Relaxed structures from a DFT study of these cases:
- a single Al adatom on W(110)
- a 2-atom Al cluster on W(110)
- a 3-atom Al cluster on W(110)
- a 4-atom Al cluster on W(110)
- a 5-atom Al cluster on W(110)
- a 6-atom Al cluster on W(110)

They can include metastable forms and reference structures, such as a clean host or a free molecule. Learned potentials proposed many of the starting structures, and made any amorphous part.

A slab (AlW96), relaxed in r2SCAN+rVV10 with the first 48 atoms held:
97
Lattice="10.9521 -7.7443 0 7.3014 10.3257 0 0 0 25.2" pbc="T T F"
W 7.301 -5.163 2
W 10.039 -5.163 2
W 3.651 -2.581 2
W 6.389 -2.581 2
W 9.127 -2.581 2
W 11.865 -2.581 2
W 0 0 2
W 2.738 0 2
W 5.476 0 2
W 8.214 0 2
W 10.952 0 2
W 13.69 0 2
W 1.825 2.581 2
W 4.563 2.581 2
W 7.301 2.581 2
W 10.039 2.581 2
W 12.778 2.581 2
W 15.516 2.581 2
W 3.651 5.163 2
W 6.389 5.163 2
W 9.127 5.163 2
W 11.865 5.163 2
W 5.476 7.744 2
W 8.214 7.744 2
W 9.127 -6.454 4.236
W 5.476 -3.872 4.236
W 8.214 -3.872 4.236
W 10.952 -3.872 4.236
W 1.825 -1.291 4.236
W 4.563 -1.291 4.236
W 7.301 -1.291 4.236
W 10.039 -1.291 4.236
W 12.778 -1.291 4.236
W 0.913 1.291 4.236
W 3.651 1.291 4.236
W 6.389 1.291 4.236
W 9.127 1.291 4.236
W 11.865 1.291 4.236
W 14.603 1.291 4.236
W 2.738 3.872 4.236
W 5.476 3.872 4.236
W 8.214 3.872 4.236
W 10.952 3.872 4.236
W 13.69 3.872 4.236
W 4.563 6.454 4.236
W 7.301 6.454 4.236
W 10.039 6.454 4.236
W 6.389 9.035 4.236
W 7.307 -5.163 6.479
W 10.043 -5.166 6.479
W 3.649 -2.576 6.48
W 6.389 -2.582 6.481
W 9.128 -2.587 6.48
W 11.868 -2.582 6.479
W -0.001 -0.001 6.48
W 2.734 0.003 6.479
W 5.47 0 6.479
W 8.207 -0.01 6.464
W 10.953 -0.005 6.481
W 13.684 0.004 6.489
W 1.826 2.582 6.48
W 4.562 2.584 6.479
W 7.297 2.581 6.481
W 10.04 2.581 6.476
W 12.782 2.582 6.481
W 15.517 2.579 6.479
W 3.651 5.163 6.484
W 6.395 5.159 6.489
W 9.126 5.167 6.481
W 11.872 5.173 6.464
W 5.476 7.744 6.484
W 8.211 7.744 6.479
W 9.134 -6.458 8.64
W 5.479 -3.868 8.631
W 8.219 -3.876 8.641
W 10.958 -3.877 8.64
W 1.819 -1.286 8.64
W 4.558 -1.287 8.641
W 7.299 -1.295 8.631
W 10.05 -1.308 8.64
W 12.779 -1.285 8.646
W 9.083 1.229 8.632
W 0.913 1.291 8.641
W 3.644 1.295 8.64
W 6.369 1.295 8.64
W 14.598 1.287 8.646
W 2.741 3.876 8.646
W 5.481 3.876 8.646
W 10.995 3.934 8.633
W 13.71 3.868 8.64
W 7.3 6.448 8.646
W 4.563 6.454 8.645
W 10.029 6.471 8.64
W 6.386 9.031 8.646
W 11.849 1.302 8.704
W 8.23 3.861 8.704
Al 10.039 2.581 10.574

A slab (AlW96), relaxed in RPBE with the first 48 atoms held:
97
Lattice="11.0765 -7.8323 0 7.3843 10.443 0 0 0 25.4863" pbc="T T F"
W 7.384 -5.222 2.023
W 10.153 -5.222 2.023
W 3.692 -2.61 2.023
W 6.462 -2.61 2.023
W 9.231 -2.61 2.023
W 12 -2.61 2.023
W 0 0 2.023
W 2.769 0 2.023
W 5.538 0 2.023
W 8.307 0 2.023
W 11.076 0 2.023
W 13.846 0 2.023
W 1.846 2.61 2.023
W 4.615 2.61 2.023
W 7.384 2.61 2.023
W 10.153 2.61 2.023
W 12.923 2.61 2.023
W 15.692 2.61 2.023
W 3.693 5.222 2.023
W 6.462 5.222 2.023
W 9.231 5.222 2.023
W 12 5.222 2.023
W 5.538 7.832 2.023
W 8.307 7.832 2.023
W 9.231 -6.527 4.284
W 5.538 -3.916 4.284
W 8.307 -3.916 4.284
W 11.076 -3.916 4.284
W 1.846 -1.306 4.284
W 4.615 -1.306 4.284
W 7.384 -1.306 4.284
W 10.153 -1.306 4.284
W 12.923 -1.306 4.284
W 0.923 1.306 4.284
W 3.692 1.306 4.284
W 6.462 1.306 4.284
W 9.231 1.306 4.284
W 12 1.306 4.284
W 14.769 1.306 4.284
W 2.769 3.916 4.284
W 5.538 3.916 4.284
W 8.307 3.916 4.284
W 11.076 3.916 4.284
W 13.846 3.916 4.284
W 4.615 6.527 4.284
W 7.384 6.527 4.284
W 10.153 6.527 4.284
W 6.462 9.138 4.284
W 8.3 -0.01 6.534
W 10.153 2.611 6.549
W 12.007 5.232 6.534
W 7.39 -5.222 6.552
W 10.157 -5.224 6.551
W 3.69 -2.606 6.552
W 6.461 -2.611 6.554
W 9.232 -2.616 6.552
W 12.003 -2.61 6.553
W 2.765 0.003 6.551
W 5.533 0 6.552
W 11.077 -0.004 6.554
W 13.838 0.005 6.563
W 1.847 2.612 6.552
W 4.615 2.614 6.553
W 7.38 2.61 6.554
W 12.927 2.611 6.554
W 15.693 2.607 6.553
W 3.693 5.222 6.557
W 6.468 5.216 6.563
W 9.229 5.226 6.554
W 5.538 7.831 6.557
W 8.304 7.832 6.553
W 7.383 10.442 6.552
W 9.237 -6.53 8.732
W 5.542 -3.911 8.722
W 8.312 -3.919 8.732
W 11.082 -3.921 8.732
W 1.841 -1.3 8.732
W 4.611 -1.302 8.732
W 7.381 -1.31 8.722
W 10.162 -1.323 8.731
W 12.923 -1.298 8.738
W 9.187 1.244 8.727
W 0.923 1.305 8.732
W 3.686 1.309 8.732
W 6.441 1.307 8.731
W 14.762 1.302 8.738
W 2.772 3.92 8.737
W 5.545 3.919 8.738
W 13.866 3.914 8.731
W 11.12 3.977 8.727
W 4.615 6.527 8.737
W 7.384 6.52 8.738
W 10.145 6.545 8.731
W 6.459 9.134 8.737
W 11.981 1.319 8.797
W 8.326 3.903 8.797
Al 10.154 2.611 10.708

A slab (AlW96), relaxed in PBEsol with the first 48 atoms held:
97
Lattice="10.9275 -7.7269 0 7.285 10.3025 0 0 0 25.1433" pbc="T T F"
W 7.285 -5.151 1.995
W 10.017 -5.151 1.995
W 3.643 -2.575 1.995
W 6.375 -2.575 1.995
W 9.106 -2.575 1.995
W 11.838 -2.575 1.995
W 0 0 1.995
W 2.732 0 1.995
W 5.464 0 1.995
W 8.195 0 1.995
W 10.927 0 1.995
W 13.659 0 1.995
W 1.821 2.575 1.995
W 4.553 2.575 1.995
W 7.285 2.575 1.995
W 10.017 2.575 1.995
W 12.749 2.575 1.995
W 15.481 2.575 1.995
W 3.643 5.151 1.995
W 6.375 5.151 1.995
W 9.106 5.151 1.995
W 11.838 5.151 1.995
W 5.464 7.727 1.995
W 8.195 7.727 1.995
W 9.106 -6.439 4.227
W 5.464 -3.863 4.227
W 8.195 -3.863 4.227
W 10.927 -3.863 4.227
W 1.821 -1.288 4.227
W 4.553 -1.288 4.227
W 7.285 -1.288 4.227
W 10.017 -1.288 4.227
W 12.749 -1.288 4.227
W 0.911 1.288 4.227
W 3.643 1.288 4.227
W 6.375 1.288 4.227
W 9.106 1.288 4.227
W 11.838 1.288 4.227
W 14.57 1.288 4.227
W 2.732 3.863 4.227
W 5.464 3.863 4.227
W 8.195 3.863 4.227
W 10.927 3.863 4.227
W 13.659 3.863 4.227
W 4.553 6.439 4.227
W 7.285 6.44 4.227
W 10.017 6.44 4.227
W 6.375 9.015 4.227
W 8.189 -0.01 6.442
W 11.845 5.161 6.442
W 7.29 -5.152 6.46
W 10.02 -5.154 6.459
W 3.64 -2.571 6.46
W 6.374 -2.576 6.462
W 9.108 -2.58 6.46
W 11.841 -2.575 6.46
W 2.728 0.003 6.459
W 5.459 0.001 6.46
W 10.929 -0.005 6.462
W 13.652 0.005 6.47
W 1.822 2.577 6.46
W 4.552 2.579 6.46
W 7.28 2.576 6.462
W 10.017 2.576 6.456
W 12.754 2.576 6.462
W 15.481 2.573 6.46
W 6.381 5.146 6.47
W 3.643 5.152 6.464
W 9.104 5.156 6.462
W 5.463 7.726 6.464
W 8.192 7.727 6.461
W 7.284 10.301 6.46
W 9.112 -6.443 8.613
W 5.467 -3.858 8.604
W 8.2 -3.867 8.615
W 10.933 -3.867 8.613
W 1.816 -1.284 8.613
W 4.548 -1.285 8.615
W 7.281 -1.293 8.604
W 10.026 -1.305 8.614
W 12.75 -1.281 8.62
W 9.064 1.228 8.605
W 0.911 1.288 8.613
W 3.637 1.292 8.613
W 6.355 1.29 8.614
W 14.564 1.285 8.62
W 2.734 3.867 8.618
W 5.47 3.867 8.62
W 10.97 3.923 8.605
W 13.679 3.861 8.614
W 4.553 6.439 8.619
W 7.284 6.433 8.62
W 10.008 6.457 8.614
W 6.372 9.011 8.618
W 11.819 1.301 8.676
W 8.214 3.85 8.676
Al 10.017 2.576 10.559

A slab (Al2W96), relaxed in r2SCAN+rVV10 with the first 48 atoms held:
98
Lattice="10.9521 -7.7443 0 7.3014 10.3257 0 0 0 25.2" pbc="T T F"
W 7.301 -5.163 2
W 10.039 -5.163 2
W 3.651 -2.581 2
W 6.389 -2.581 2
W 9.127 -2.581 2
W 11.865 -2.581 2
W 0 0 2
W 2.738 0 2
W 5.476 0 2
W 8.214 0 2
W 10.952 0 2
W 13.69 0 2
W 1.825 2.581 2
W 4.563 2.581 2
W 7.301 2.581 2
W 10.039 2.581 2
W 12.778 2.581 2
W 15.516 2.581 2
W 3.651 5.163 2
W 6.389 5.163 2
W 9.127 5.163 2
W 11.865 5.163 2
W 5.476 7.744 2
W 8.214 7.744 2
W 9.127 -6.454 4.236
W 5.476 -3.872 4.236
W 8.214 -3.872 4.236
W 10.952 -3.872 4.236
W 1.825 -1.291 4.236
W 4.563 -1.291 4.236
W 7.301 -1.291 4.236
W 10.039 -1.291 4.236
W 12.778 -1.291 4.236
W 0.913 1.291 4.236
W 3.651 1.291 4.236
W 6.389 1.291 4.236
W 9.127 1.291 4.236
W 11.865 1.291 4.236
W 14.603 1.291 4.236
W 2.738 3.872 4.236
W 5.476 3.872 4.236
W 8.214 3.872 4.236
W 10.952 3.872 4.236
W 13.69 3.872 4.236
W 4.563 6.454 4.236
W 7.301 6.454 4.236
W 10.039 6.454 4.236
W 6.389 9.035 4.236
W 10.034 -5.174 6.472
W 3.654 -2.578 6.478
W 6.389 -2.577 6.483
W 9.132 -2.585 6.491
W 11.865 -2.58 6.477
W 14.608 -2.57 6.472
W 2.739 0 6.486
W 5.469 0.007 6.493
W 8.221 -0.007 6.493
W 10.951 0 6.485
W 13.698 0.018 6.456
W 1.825 2.58 6.477
W 4.559 2.585 6.491
W 7.301 2.577 6.483
W 10.036 2.578 6.478
W 12.772 2.589 6.477
W 15.512 2.586 6.479
W 6.396 5.16 6.479
W 9.131 5.16 6.478
W 11.86 5.166 6.478
W 14.595 5.166 6.479
W 5.479 7.74 6.479
W 8.22 7.737 6.477
W 7.294 10.308 6.456
W 8.186 -3.876 8.644
W 4.561 -1.274 8.646
W 7.309 -1.294 8.648
W 12.815 -1.224 8.636
W 0.875 1.224 8.636
W 6.382 1.294 8.648
W 9.129 1.274 8.646
W 11.848 1.304 8.641
W 14.595 1.289 8.626
W 5.504 3.875 8.644
W 8.223 3.867 8.643
W 10.948 3.875 8.64
W 13.677 3.878 8.639
W 16.4 3.866 8.633
W 7.315 6.448 8.639
W 4.591 6.459 8.633
W 10.043 6.451 8.64
W 12.768 6.458 8.643
W 6.397 9.036 8.626
W 9.144 9.022 8.641
W 10.897 -3.957 8.673
W 13.745 -3.787 8.673
W 10.066 -1.319 8.722
W 3.625 1.319 8.723
Al 12.681 -5.155 10.625
Al 11.961 -2.589 10.625

A slab (Al2W96), relaxed in RPBE with the first 48 atoms held:
98
Lattice="11.0765 -7.8323 0 7.3843 10.443 0 0 0 25.4863" pbc="T T F"
W 7.384 -5.222 2.023
W 10.153 -5.222 2.023
W 3.692 -2.61 2.023
W 6.462 -2.61 2.023
W 9.231 -2.61 2.023
W 12 -2.61 2.023
W 0 0 2.023
W 2.769 0 2.023
W 5.538 0 2.023
W 8.307 0 2.023
W 11.076 0 2.023
W 13.846 0 2.023
W 1.846 2.61 2.023
W 4.615 2.61 2.023
W 7.384 2.61 2.023
W 10.153 2.61 2.023
W 12.923 2.61 2.023
W 15.692 2.61 2.023
W 3.693 5.222 2.023
W 6.462 5.222 2.023
W 9.231 5.222 2.023
W 12 5.222 2.023
W 5.538 7.832 2.023
W 8.307 7.832 2.023
W 9.231 -6.527 4.284
W 5.538 -3.916 4.284
W 8.307 -3.916 4.284
W 11.076 -3.916 4.284
W 1.846 -1.306 4.284
W 4.615 -1.306 4.284
W 7.384 -1.306 4.284
W 10.153 -1.306 4.284
W 12.923 -1.306 4.284
W 0.923 1.306 4.284
W 3.692 1.306 4.284
W 6.462 1.306 4.284
W 9.231 1.306 4.284
W 12 1.306 4.284
W 14.769 1.306 4.284
W 2.769 3.916 4.284
W 5.538 3.916 4.284
W 8.307 3.916 4.284
W 11.076 3.916 4.284
W 13.846 3.916 4.284
W 4.615 6.527 4.284
W 7.384 6.527 4.284
W 10.153 6.527 4.284
W 6.462 9.138 4.284
W 10.149 -5.234 6.541
W 12 -2.609 6.549
W 14.774 -2.598 6.541
W 13.853 0.018 6.528
W 1.846 2.609 6.549
W 12.917 2.617 6.549
W 8.313 7.826 6.549
W 7.377 10.426 6.528
W 7.378 -5.218 6.551
W 3.696 -2.606 6.551
W 6.461 -2.605 6.556
W 9.236 -2.615 6.565
W 2.771 0.001 6.559
W 5.53 0.009 6.567
W 8.315 -0.009 6.567
W 11.075 -0.001 6.559
W 4.61 2.615 6.565
W 7.384 2.606 6.556
W 10.15 2.607 6.551
W 15.688 2.615 6.551
W 6.468 5.218 6.551
W 9.235 5.218 6.55
W 11.995 5.225 6.55
W 5.542 7.828 6.551
W 8.279 -3.922 8.734
W 4.61 -1.287 8.737
W 7.392 -1.309 8.74
W 12.961 -1.241 8.732
W 0.884 1.241 8.732
W 6.453 1.309 8.74
W 9.236 1.287 8.737
W 11.986 1.32 8.731
W 14.762 1.304 8.716
W 5.566 3.922 8.735
W 8.317 3.911 8.733
W 11.074 3.919 8.731
W 13.833 3.922 8.731
W 16.587 3.909 8.723
W 4.643 6.534 8.723
W 7.397 6.521 8.731
W 10.156 6.524 8.731
W 12.913 6.532 8.733
W 6.467 9.139 8.716
W 9.244 9.123 8.731
W 11.022 -4.003 8.763
W 13.9 -3.829 8.763
W 10.182 -1.337 8.816
W 3.664 1.337 8.816
Al 12.831 -5.212 10.757
Al 12.091 -2.62 10.757

A slab (Al2W96), relaxed in PBEsol with the first 48 atoms held:
98
Lattice="10.9275 -7.7269 0 7.285 10.3025 0 0 0 25.1433" pbc="T T F"
W 7.285 -5.151 1.995
W 10.017 -5.151 1.995
W 3.643 -2.575 1.995
W 6.375 -2.575 1.995
W 9.106 -2.575 1.995
W 11.838 -2.575 1.995
W 0 0 1.995
W 2.732 0 1.995
W 5.464 0 1.995
W 8.195 0 1.995
W 10.927 0 1.995
W 13.659 0 1.995
W 1.821 2.575 1.995
W 4.553 2.575 1.995
W 7.285 2.575 1.995
W 10.017 2.575 1.995
W 12.749 2.575 1.995
W 15.481 2.575 1.995
W 3.643 5.151 1.995
W 6.375 5.151 1.995
W 9.106 5.151 1.995
W 11.838 5.151 1.995
W 5.464 7.727 1.995
W 8.195 7.727 1.995
W 9.106 -6.439 4.227
W 5.464 -3.863 4.227
W 8.195 -3.863 4.227
W 10.927 -3.863 4.227
W 1.821 -1.288 4.227
W 4.553 -1.288 4.227
W 7.285 -1.288 4.227
W 10.017 -1.288 4.227
W 12.749 -1.288 4.227
W 0.911 1.288 4.227
W 3.643 1.288 4.227
W 6.375 1.288 4.227
W 9.106 1.288 4.227
W 11.838 1.288 4.227
W 14.57 1.288 4.227
W 2.732 3.863 4.227
W 5.464 3.863 4.227
W 8.195 3.863 4.227
W 10.927 3.863 4.227
W 13.659 3.863 4.227
W 4.553 6.439 4.227
W 7.285 6.44 4.227
W 10.017 6.44 4.227
W 6.375 9.015 4.227
W 13.666 0.017 6.436
W 7.278 10.286 6.436
W 10.011 -5.162 6.45
W 7.279 -5.147 6.459
W 3.646 -2.572 6.459
W 6.375 -2.57 6.464
W 9.111 -2.579 6.473
W 11.838 -2.574 6.457
W 14.576 -2.564 6.45
W 2.735 0.001 6.466
W 5.457 0.008 6.474
W 8.203 -0.008 6.474
W 10.925 0 6.466
W 1.821 2.574 6.457
W 4.548 2.579 6.473
W 7.285 2.571 6.464
W 10.013 2.572 6.459
W 12.742 2.582 6.457
W 15.477 2.58 6.46
W 6.38 5.147 6.459
W 9.11 5.148 6.458
W 11.834 5.154 6.458
W 5.468 7.723 6.46
W 8.202 7.721 6.458
W 8.168 -3.868 8.618
W 10.876 -3.947 8.641
W 13.71 -3.78 8.641
W 4.549 -1.27 8.619
W 7.292 -1.291 8.622
W 12.787 -1.222 8.608
W 0.872 1.222 8.608
W 6.367 1.291 8.622
W 9.11 1.271 8.619
W 11.824 1.303 8.613
W 14.564 1.286 8.599
W 5.492 3.868 8.618
W 8.204 3.859 8.615
W 10.925 3.866 8.613
W 13.647 3.869 8.613
W 16.364 3.858 8.608
W 4.58 6.445 8.608
W 7.298 6.433 8.613
W 10.02 6.437 8.613
W 12.74 6.443 8.615
W 6.38 9.016 8.599
W 9.12 9 8.614
W 10.044 -1.317 8.693
W 3.616 1.317 8.693
Al 12.662 -5.147 10.607
Al 11.925 -2.58 10.607

A slab (Al3W96), relaxed in r2SCAN+rVV10 with the first 48 atoms held:
99
Lattice="10.9521 -7.7443 0 7.3014 10.3257 0 0 0 25.2" pbc="T T F"
W 7.301 -5.163 2
W 10.039 -5.163 2
W 3.651 -2.581 2
W 6.389 -2.581 2
W 9.127 -2.581 2
W 11.865 -2.581 2
W 0 0 2
W 2.738 0 2
W 5.476 0 2
W 8.214 0 2
W 10.952 0 2
W 13.69 0 2
W 1.825 2.581 2
W 4.563 2.581 2
W 7.301 2.581 2
W 10.039 2.581 2
W 12.778 2.581 2
W 15.516 2.581 2
W 3.651 5.163 2
W 6.389 5.163 2
W 9.127 5.163 2
W 11.865 5.163 2
W 5.476 7.744 2
W 8.214 7.744 2
W 9.127 -6.454 4.236
W 5.476 -3.872 4.236
W 8.214 -3.872 4.236
W 10.952 -3.872 4.236
W 1.825 -1.291 4.236
W 4.563 -1.291 4.236
W 7.301 -1.291 4.236
W 10.039 -1.291 4.236
W 12.778 -1.291 4.236
W 0.913 1.291 4.236
W 3.651 1.291 4.236
W 6.389 1.291 4.236
W 9.127 1.291 4.236
W 11.865 1.291 4.236
W 14.603 1.291 4.236
W 2.738 3.872 4.236
W 5.476 3.872 4.236
W 8.214 3.872 4.236
W 10.952 3.872 4.236
W 13.69 3.872 4.236
W 4.563 6.454 4.236
W 7.301 6.454 4.236
W 10.039 6.454 4.236
W 6.389 9.035 4.236
W 7.309 -5.167 6.479
W 10.042 -5.165 6.478
W 12.775 -5.158 6.477
W 3.653 -2.569 6.462
W 6.393 -2.585 6.482
W 9.133 -2.587 6.479
W 11.869 -2.579 6.481
W 2.73 0.006 6.477
W 5.465 -0.007 6.462
W 8.203 -0.014 6.47
W 10.947 0.004 6.494
W 13.685 0.004 6.493
W 4.562 2.583 6.489
W 7.299 2.57 6.464
W 10.046 2.577 6.472
W 12.773 2.585 6.495
W 15.514 2.577 6.481
W 18.248 2.582 6.477
W 3.659 5.161 6.49
W 6.386 5.165 6.48
W 9.136 5.169 6.464
W 11.874 5.178 6.47
W 5.48 7.738 6.49
W 8.211 7.745 6.489
W 9.134 -6.455 8.641
W 11.856 -6.447 8.644
W 5.493 -3.878 8.635
W 8.226 -3.881 8.641
W 10.956 -3.878 8.641
W 1.808 -1.27 8.645
W 4.559 -1.288 8.618
W 7.313 -1.305 8.635
W 10.054 -1.309 8.642
W 12.777 -1.281 8.645
W 3.625 1.301 8.645
W 14.594 1.288 8.645
W 2.739 3.87 8.643
W 8.211 3.874 8.584
W 13.712 3.865 8.642
W 4.584 6.439 8.649
W 6.392 9.035 8.643
W 6.341 1.247 8.656
W 9.076 1.226 8.695
W 11.846 1.304 8.712
W 5.474 3.844 8.697
W 10.996 3.941 8.695
W 7.327 6.465 8.697
W 10.064 6.513 8.656
Al 7.452 2.494 10.654
Al 10.1 2.539 10.73
Al 9.259 5.05 10.654

A slab (Al3W96), relaxed in r2SCAN+rVV10 with the first 48 atoms held:
99
Lattice="10.9521 -7.7443 0 7.3014 10.3257 0 0 0 25.2" pbc="T T F"
W 7.301 -5.163 2
W 10.039 -5.163 2
W 3.651 -2.581 2
W 6.389 -2.581 2
W 9.127 -2.581 2
W 11.865 -2.581 2
W 0 0 2
W 2.738 0 2
W 5.476 0 2
W 8.214 0 2
W 10.952 0 2
W 13.69 0 2
W 1.825 2.581 2
W 4.563 2.581 2
W 7.301 2.581 2
W 10.039 2.581 2
W 12.778 2.581 2
W 15.516 2.581 2
W 3.651 5.163 2
W 6.389 5.163 2
W 9.127 5.163 2
W 11.865 5.163 2
W 5.476 7.744 2
W 8.214 7.744 2
W 9.127 -6.454 4.236
W 5.476 -3.872 4.236
W 8.214 -3.872 4.236
W 10.952 -3.872 4.236
W 1.825 -1.291 4.236
W 4.563 -1.291 4.236
W 7.301 -1.291 4.236
W 10.039 -1.291 4.236
W 12.778 -1.291 4.236
W 0.913 1.291 4.236
W 3.651 1.291 4.236
W 6.389 1.291 4.236
W 9.127 1.291 4.236
W 11.865 1.291 4.236
W 14.603 1.291 4.236
W 2.738 3.872 4.236
W 5.476 3.872 4.236
W 8.214 3.872 4.236
W 10.952 3.872 4.236
W 13.69 3.872 4.236
W 4.563 6.454 4.236
W 7.301 6.454 4.236
W 10.039 6.454 4.236
W 6.389 9.035 4.236
W 7.307 -5.163 6.476
W 10.041 -5.161 6.484
W 3.659 -2.584 6.478
W 6.396 -2.586 6.481
W 9.139 -2.585 6.492
W 11.872 -2.584 6.495
W 2.724 -0.012 6.464
W 5.465 -0.003 6.478
W 8.207 0.003 6.495
W 10.939 0.003 6.492
W 13.682 0.005 6.481
W 16.419 0.003 6.478
W 1.827 2.583 6.48
W 4.563 2.581 6.472
W 7.3 2.58 6.48
W 10.038 2.579 6.484
W 12.771 2.581 6.476
W 15.507 2.585 6.476
W 18.238 2.573 6.455
W 3.662 5.166 6.478
W 6.403 5.175 6.464
W 9.142 5.172 6.455
W 11.874 5.16 6.476
W 8.214 7.744 6.478
W 11.813 -6.508 8.637
W 8.236 -3.879 8.643
W 4.566 -1.333 8.634
W 7.305 -1.316 8.646
W 12.774 -1.265 8.646
W 15.513 -1.248 8.634
W 11.842 1.298 8.643
W 14.592 1.303 8.641
W 17.336 1.306 8.627
W 8.265 3.927 8.636
W 10.969 3.864 8.642
W 13.69 3.872 8.637
W 16.411 3.88 8.641
W 10.044 6.438 8.627
W 12.789 6.441 8.641
W 7.295 6.475 8.631
W 9.133 9.014 8.632
W 10.995 -3.888 8.725
W 10.04 -1.291 8.652
W 3.585 1.207 8.662
W 6.307 1.219 8.686
W 9.083 1.306 8.725
W 2.82 3.944 8.686
W 5.542 3.956 8.662
Al 1.888 2.475 10.635
Al 7.239 2.69 10.636
Al 4.564 2.581 10.669

A slab (Al3W96), relaxed in r2SCAN+rVV10 with the first 48 atoms held:
99
Lattice="10.9521 -7.7443 0 7.3014 10.3257 0 0 0 25.2" pbc="T T F"
W 7.301 -5.163 2
W 10.039 -5.163 2
W 3.651 -2.581 2
W 6.389 -2.581 2
W 9.127 -2.581 2
W 11.865 -2.581 2
W 0 0 2
W 2.738 0 2
W 5.476 0 2
W 8.214 0 2
W 10.952 0 2
W 13.69 0 2
W 1.825 2.581 2
W 4.563 2.581 2
W 7.301 2.581 2
W 10.039 2.581 2
W 12.778 2.581 2
W 15.516 2.581 2
W 3.651 5.163 2
W 6.389 5.163 2
W 9.127 5.163 2
W 11.865 5.163 2
W 5.476 7.744 2
W 8.214 7.744 2
W 9.127 -6.454 4.236
W 5.476 -3.872 4.236
W 8.214 -3.872 4.236
W 10.952 -3.872 4.236
W 1.825 -1.291 4.236
W 4.563 -1.291 4.236
W 7.301 -1.291 4.236
W 10.039 -1.291 4.236
W 12.778 -1.291 4.236
W 0.913 1.291 4.236
W 3.651 1.291 4.236
W 6.389 1.291 4.236
W 9.127 1.291 4.236
W 11.865 1.291 4.236
W 14.603 1.291 4.236
W 2.738 3.872 4.236
W 5.476 3.872 4.236
W 8.214 3.872 4.236
W 10.952 3.872 4.236
W 13.69 3.872 4.236
W 4.563 6.454 4.236
W 7.301 6.454 4.236
W 10.039 6.454 4.236
W 6.389 9.035 4.236
W 7.311 -5.151 6.459
W 10.046 -5.164 6.478
W 3.646 -2.578 6.478
W 6.386 -2.577 6.476
W 9.13 -2.585 6.477
W 11.868 -2.585 6.479
W 2.734 0.002 6.477
W 5.469 0.002 6.477
W 8.201 -0.013 6.454
W 10.945 -0.005 6.473
W 13.683 0.002 6.489
W 16.424 0.002 6.488
W 1.829 2.58 6.477
W 4.565 2.585 6.478
W 7.3 2.582 6.483
W 10.044 2.581 6.484
W 12.776 2.581 6.487
W 15.517 2.582 6.481
W 3.654 5.164 6.48
W 6.394 5.161 6.488
W 9.134 5.159 6.491
W 11.871 5.169 6.47
W 8.211 7.743 6.482
W 7.301 10.322 6.478
W 9.146 -6.462 8.644
W 8.216 -3.875 8.632
W 10.959 -3.883 8.64
W 5.475 -3.848 8.633
W 1.821 -1.286 8.641
W 4.556 -1.28 8.64
W 7.3 -1.283 8.628
W 10.042 -1.314 8.634
W 12.785 -1.303 8.64
W 15.514 -1.287 8.645
W 9.074 1.224 8.624
W 0.914 1.286 8.639
W 3.649 1.295 8.641
W 6.365 1.298 8.646
W 17.332 1.288 8.646
W 2.743 3.867 8.64
W 5.488 3.872 8.646
W 13.738 3.942 8.631
W 7.305 6.448 8.647
W 10.034 6.467 8.642
W 11.805 1.237 8.716
W 14.588 1.293 8.693
W 8.233 3.869 8.693
W 11.018 3.932 8.692
Al 13.03 2.515 10.687
Al 9.896 2.554 10.661
Al 11.468 3.232 12.555

A slab (Al3W96), relaxed in RPBE with the first 48 atoms held:
99
Lattice="11.0765 -7.8323 0 7.3843 10.443 0 0 0 25.4863" pbc="T T F"
W 7.384 -5.222 2.023
W 10.153 -5.222 2.023
W 3.692 -2.61 2.023
W 6.462 -2.61 2.023
W 9.231 -2.61 2.023
W 12 -2.61 2.023
W 0 0 2.023
W 2.769 0 2.023
W 5.538 0 2.023
W 8.307 0 2.023
W 11.076 0 2.023
W 13.846 0 2.023
W 1.846 2.61 2.023
W 4.615 2.61 2.023
W 7.384 2.61 2.023
W 10.153 2.61 2.023
W 12.923 2.61 2.023
W 15.692 2.61 2.023
W 3.693 5.222 2.023
W 6.462 5.222 2.023
W 9.231 5.222 2.023
W 12 5.222 2.023
W 5.538 7.832 2.023
W 8.307 7.832 2.023
W 9.231 -6.527 4.284
W 5.538 -3.916 4.284
W 8.307 -3.916 4.284
W 11.076 -3.916 4.284
W 1.846 -1.306 4.284
W 4.615 -1.306 4.284
W 7.384 -1.306 4.284
W 10.153 -1.306 4.284
W 12.923 -1.306 4.284
W 0.923 1.306 4.284
W 3.692 1.306 4.284
W 6.462 1.306 4.284
W 9.231 1.306 4.284
W 12 1.306 4.284
W 14.769 1.306 4.284
W 2.769 3.916 4.284
W 5.538 3.916 4.284
W 8.307 3.916 4.284
W 11.076 3.916 4.284
W 13.846 3.916 4.284
W 4.615 6.527 4.284
W 7.384 6.527 4.284
W 10.153 6.527 4.284
W 6.462 9.138 4.284
W 10.156 -5.223 6.55
W 12.921 -5.216 6.55
W 3.695 -2.598 6.533
W 2.761 0.005 6.549
W 5.528 -0.007 6.533
W 8.296 -0.014 6.541
W 7.382 2.599 6.536
W 10.16 2.606 6.546
W 18.455 2.61 6.55
W 9.241 5.228 6.536
W 12.009 5.237 6.541
W 7.391 -5.226 6.552
W 6.466 -2.614 6.555
W 9.236 -2.616 6.552
W 12.004 -2.607 6.553
W 11.071 0.004 6.569
W 13.839 0.005 6.566
W 4.614 2.612 6.561
W 12.917 2.615 6.569
W 15.69 2.606 6.553
W 3.701 5.219 6.564
W 6.459 5.223 6.555
W 5.543 7.824 6.564
W 8.305 7.833 6.561
W 9.238 -6.529 8.732
W 11.992 -6.521 8.734
W 5.554 -3.92 8.725
W 8.319 -3.925 8.732
W 11.081 -3.923 8.732
W 1.83 -1.284 8.734
W 4.612 -1.303 8.71
W 7.393 -1.319 8.725
W 10.165 -1.324 8.733
W 12.92 -1.295 8.736
W 3.667 1.313 8.734
W 6.415 1.262 8.75
W 14.758 1.304 8.736
W 2.771 3.912 8.734
W 8.304 3.918 8.677
W 13.867 3.912 8.733
W 4.636 6.512 8.741
W 10.179 6.585 8.75
W 6.466 9.137 8.734
W 9.179 1.242 8.787
W 11.979 1.32 8.806
W 5.536 3.888 8.789
W 11.119 3.986 8.787
W 7.41 6.538 8.789
Al 7.539 2.519 10.78
Al 9.368 5.106 10.78
Al 10.226 2.56 10.859
